Relaxed structures: Im-3m Li(110) on Cmmm BiTi8O7(010)

8 cells of Li(110) on 3 of BiTi8O7(010), with [3-31] along [100]; the film is strained by +4.3% and −1.0% in the plane and −1.3% along its normal. The learned potential PET-MAD placed the film on the substrate, for up to three pairs of terminations. DFT then relaxed up to 6 Å on each side of the interface, with the rest of the substrate held and the rest of the film rigid, and the same atoms of each slab alone.

The interface (Bi6Li40O42Ti48), relaxed in r2SCAN+rVV10:
136
Lattice="0 7.7975 0 -9.0365 0 0 0 0 40.32" pbc="T T F"
Bi -9.033 7.787 7.116
Bi -6.021 7.787 7.116
Bi -3.009 7.787 7.116
O -6.027 3.889 7.286
O -3.015 3.889 7.286
O -0.003 3.889 7.286
Ti -7.531 2.537 7.556
Ti -4.519 2.537 7.556
Ti -1.507 2.537 7.556
Ti -7.535 5.237 7.561
Ti -4.523 5.237 7.561
Ti -1.51 5.237 7.561
O -7.529 2.519 9.449
O -4.517 2.519 9.449
O -1.505 2.519 9.449
O -7.532 5.274 9.452
O -4.519 5.274 9.452
O -1.507 5.274 9.452
Ti -6.026 1.415 10.303
Ti -3.013 1.415 10.303
Ti -0.001 1.415 10.303
Ti -6.025 6.378 10.306
Ti -3.013 6.378 10.306
Ti 0 6.378 10.306
O -7.533 7.796 10.383
O -4.52 7.796 10.383
O -1.508 7.796 10.383
Ti -7.531 3.896 10.868
Ti -4.519 3.896 10.868
Ti -1.507 3.896 10.868
Ti -7.53 0 12.383
Ti -4.518 0 12.383
Ti -1.506 0 12.383
O -7.53 3.899 12.843
O -4.518 3.899 12.843
O -1.506 3.899 12.843
Ti -6.024 2.465 12.943
Ti -3.012 2.465 12.943
Ti 0 2.465 12.943
Ti -6.024 5.332 12.943
Ti -3.012 5.332 12.943
Ti 0 5.332 12.943
O -7.53 1.374 13.801
O -4.518 1.374 13.801
O -1.506 1.374 13.801
O -7.53 6.423 13.801
O -4.518 6.423 13.801
O -1.506 6.423 13.801
O -6.024 0 15.811
O -3.012 0 15.811
O 0 0 15.811
Ti -7.53 1.369 15.811
Ti -4.518 1.369 15.811
Ti -1.506 1.369 15.811
Bi -6.024 3.899 15.811
Bi -3.012 3.899 15.811
Bi 0 3.899 15.811
Ti -7.53 6.428 15.811
Ti -4.518 6.428 15.811
Ti -1.506 6.428 15.811
O -7.526 1.359 17.823
O -4.514 1.353 17.829
O -1.512 1.366 17.823
O -7.533 6.435 17.825
O -4.517 6.444 17.825
O -1.496 6.434 17.823
Ti -9.034 2.455 18.66
Ti -6.018 2.457 18.665
Ti -3.017 2.459 18.677
Ti -9.032 5.337 18.677
Ti -6.024 5.337 18.659
Ti -3.01 5.341 18.656
O -7.532 3.894 18.768
O -4.514 3.9 18.758
O -1.503 3.897 18.768
Ti -1.505 0.003 19.24
Ti -7.521 7.795 19.246
Ti -4.516 7.794 19.263
Ti -7.526 3.881 20.749
Ti -4.523 3.925 20.738
Ti -1.498 3.892 20.746
O -1.49 0.004 21.263
Ti -6.004 1.44 21.289
Ti -3.03 1.464 21.312
Ti -0.004 1.456 21.289
Ti -9.025 6.338 21.303
Ti -6.031 6.327 21.287
Ti -2.98 6.338 21.27
O -7.541 7.793 21.277
O -4.504 7.787 21.334
O -4.521 2.571 22.178
O -7.538 5.246 22.22
O -4.487 5.343 22.226
O -1.494 5.279 22.247
O -7.507 2.462 22.278
O -1.519 2.506 22.253
Li -9.034 3.773 23.113
Li -3.153 4.06 23.127
Li -5.955 3.485 23.215
Li -4.502 7 23.501
Li -7.539 1.175 23.727
Li -1.676 1.517 23.835
Li -7.355 5.998 23.893
Li -1.419 6.274 23.851
Li -4.152 1.989 25.797
Li -6.284 0.001 26.129
Li -5.043 4.99 26.091
Li -0.405 0.935 26.195
Li -7.426 3.162 26.151
Li -1.748 3.89 26.156
Li -2.862 7.042 26.181
Li -8.633 5.897 26.33
Li -7.949 0.581 28.598
Li -2.301 1.555 28.598
Li -5.689 2.53 28.598
Li -0.042 3.505 28.598
Li -3.43 4.479 28.598
Li -6.819 5.454 28.598
Li -1.171 6.429 28.598
Li -4.56 7.403 28.598
Li -6.259 0.083 30.992
Li -0.611 1.057 30.992
Li -4 2.032 30.992
Li -7.389 3.007 30.992
Li -1.741 3.981 30.992
Li -5.13 4.956 30.992
Li -8.518 5.931 30.992
Li -2.87 6.905 30.992
Li -7.956 0.58 33.334
Li -2.308 1.555 33.334
Li -5.697 2.53 33.334
Li -0.049 3.504 33.334
Li -3.438 4.479 33.334
Li -6.826 5.454 33.334
Li -1.179 6.428 33.334
Li -4.567 7.403 33.334

The strained slab of Im-3m Li(110) alone (Li40), relaxed in r2SCAN+rVV10:
40
Lattice="0 7.7975 0 -9.0365 0 0 0 0 23.04" pbc="T T F"
Li -7.936 0.613 6.787
Li -2.288 1.588 6.787
Li -5.677 2.562 6.787
Li -0.029 3.537 6.787
Li -3.418 4.512 6.787
Li -6.806 5.487 6.787
Li -1.159 6.461 6.787
Li -4.547 7.436 6.787
Li -6.238 0.118 9.128
Li -0.59 1.093 9.128
Li -3.979 2.067 9.128
Li -7.367 3.042 9.128
Li -1.72 4.017 9.128
Li -5.108 4.992 9.128
Li -8.497 5.966 9.128
Li -2.849 6.941 9.128
Li -7.929 0.613 11.517
Li -2.281 1.587 11.517
Li -5.669 2.562 11.517
Li -0.022 3.537 11.517
Li -3.41 4.511 11.517
Li -6.799 5.486 11.517
Li -1.151 6.461 11.517
Li -4.54 7.436 11.517
Li -6.239 0.115 13.911
Li -0.591 1.089 13.911
Li -3.98 2.064 13.911
Li -7.369 3.039 13.911
Li -1.721 4.014 13.911
Li -5.109 4.988 13.911
Li -8.498 5.963 13.911
Li -2.85 6.938 13.911
Li -7.936 0.612 16.253
Li -2.288 1.587 16.253
Li -5.677 2.562 16.253
Li -0.029 3.536 16.253
Li -3.418 4.511 16.253
Li -6.806 5.486 16.253
Li -1.159 6.46 16.253
Li -4.547 7.435 16.253

The interface (Bi6Li40O42Ti48), relaxed in r2SCAN+rVV10:
136
Lattice="0 7.7975 0 -9.0365 0 0 0 0 40.32" pbc="T T F"
O -7.529 2.413 6.907
O -4.517 2.413 6.907
O -1.504 2.413 6.907
O -7.527 5.392 6.907
O -4.515 5.392 6.907
O -1.502 5.392 6.907
Ti -9.034 1.487 7.72
Ti -6.021 1.487 7.72
Ti -3.009 1.487 7.72
Ti -9.032 6.32 7.72
Ti -6.02 6.32 7.72
Ti -3.008 6.32 7.72
O -7.528 0.005 7.815
O -4.516 0.005 7.815
O -1.504 0.005 7.815
Ti -7.528 3.904 8.119
Ti -4.516 3.904 8.119
Ti -1.504 3.904 8.119
Ti -7.53 0.005 9.803
Ti -4.518 0.005 9.803
Ti -1.505 0.005 9.803
O -7.528 3.905 10.152
O -4.516 3.905 10.152
O -1.504 3.905 10.152
Ti -9.033 2.479 10.265
Ti -6.02 2.479 10.265
Ti -3.008 2.479 10.265
Ti -9.031 5.33 10.265
Ti -6.019 5.33 10.265
Ti -3.007 5.33 10.265
O -7.527 1.419 11.166
O -4.514 1.419 11.166
O -1.502 1.419 11.166
O -7.526 6.388 11.168
O -4.514 6.388 11.168
O -1.501 6.388 11.168
O -6.024 0 13.172
O -3.012 0 13.172
O 0 0 13.172
Ti -7.53 1.369 13.172
Ti -4.518 1.369 13.172
Ti -1.506 1.369 13.172
Bi -6.024 3.899 13.172
Bi -3.012 3.899 13.172
Bi 0 3.899 13.172
Ti -7.53 6.428 13.172
Ti -4.518 6.428 13.172
Ti -1.506 6.428 13.172
O -7.53 1.374 15.182
O -4.518 1.374 15.182
O -1.506 1.374 15.182
O -7.53 6.423 15.182
O -4.518 6.423 15.182
O -1.506 6.423 15.182
Ti -6.024 2.465 16.04
Ti -3.012 2.465 16.04
Ti 0 2.465 16.04
Ti -6.024 5.332 16.04
Ti -3.012 5.332 16.04
Ti 0 5.332 16.04
O -7.53 3.899 16.14
O -4.518 3.899 16.14
O -1.506 3.899 16.14
Ti -7.53 0 16.601
Ti -4.518 0 16.601
Ti -1.506 0 16.601
Ti -7.531 3.893 18.119
Ti -4.521 3.901 18.11
Ti -1.505 3.906 18.11
O -4.51 0 18.623
O -1.511 0.003 18.629
O -7.536 7.796 18.622
Ti -9.033 1.437 18.701
Ti -6.03 1.436 18.709
Ti -3.015 1.437 18.691
Ti -6.024 6.366 18.695
Ti -3.01 6.358 18.703
Ti -0.003 6.362 18.707
O -7.532 2.541 19.544
O -4.52 2.538 19.513
O -1.51 2.532 19.507
O -7.533 5.262 19.525
O -4.515 5.265 19.517
O -1.508 5.261 19.528
Ti -4.561 2.556 21.496
Ti -1.503 2.584 21.478
Ti -7.578 5.217 21.511
Ti -4.485 5.27 21.506
Ti -1.536 5.295 21.523
Ti -7.482 2.472 21.552
O -3.02 3.874 21.563
O -0.002 3.872 21.592
O -6.028 3.951 21.571
Bi -6.013 7.77 21.645
Bi -3.015 0.043 21.833
Bi -0.008 0.007 21.753
Li -9.008 3.784 23.637
Li -6.048 4.073 23.629
Li -3.018 3.84 23.663
Li -4.999 1.39 24.136
Li -7.337 7.002 24.089
Li -1.623 1.248 24.157
Li -4.1 6.469 24.225
Li -1.112 6.245 24.262
Li -7.218 2.158 25.942
Li -4.72 4.072 26.241
Li -1.401 3.389 26.28
Li -7.999 5.144 26.294
Li -3.458 1.182 26.509
Li -0.228 0.217 26.581
Li -2.542 6.179 26.635
Li -5.789 7.17 26.599
Li -1.884 0.794 28.874
Li -5.273 1.769 28.874
Li -8.661 2.744 28.874
Li -3.014 3.719 28.874
Li -6.402 4.693 28.874
Li -0.754 5.668 28.874
Li -4.143 6.643 28.874
Li -7.532 7.617 28.874
Li -0.194 0.296 31.268
Li -3.583 1.271 31.268
Li -6.972 2.246 31.268
Li -1.324 3.22 31.268
Li -4.713 4.195 31.268
Li -8.101 5.17 31.268
Li -2.454 6.145 31.268
Li -5.842 7.119 31.268
Li -1.891 0.794 33.61
Li -5.28 1.769 33.61
Li -8.669 2.743 33.61
Li -3.021 3.718 33.61
Li -6.41 4.693 33.61
Li -0.762 5.667 33.61
Li -4.15 6.642 33.61
Li -7.539 7.617 33.61
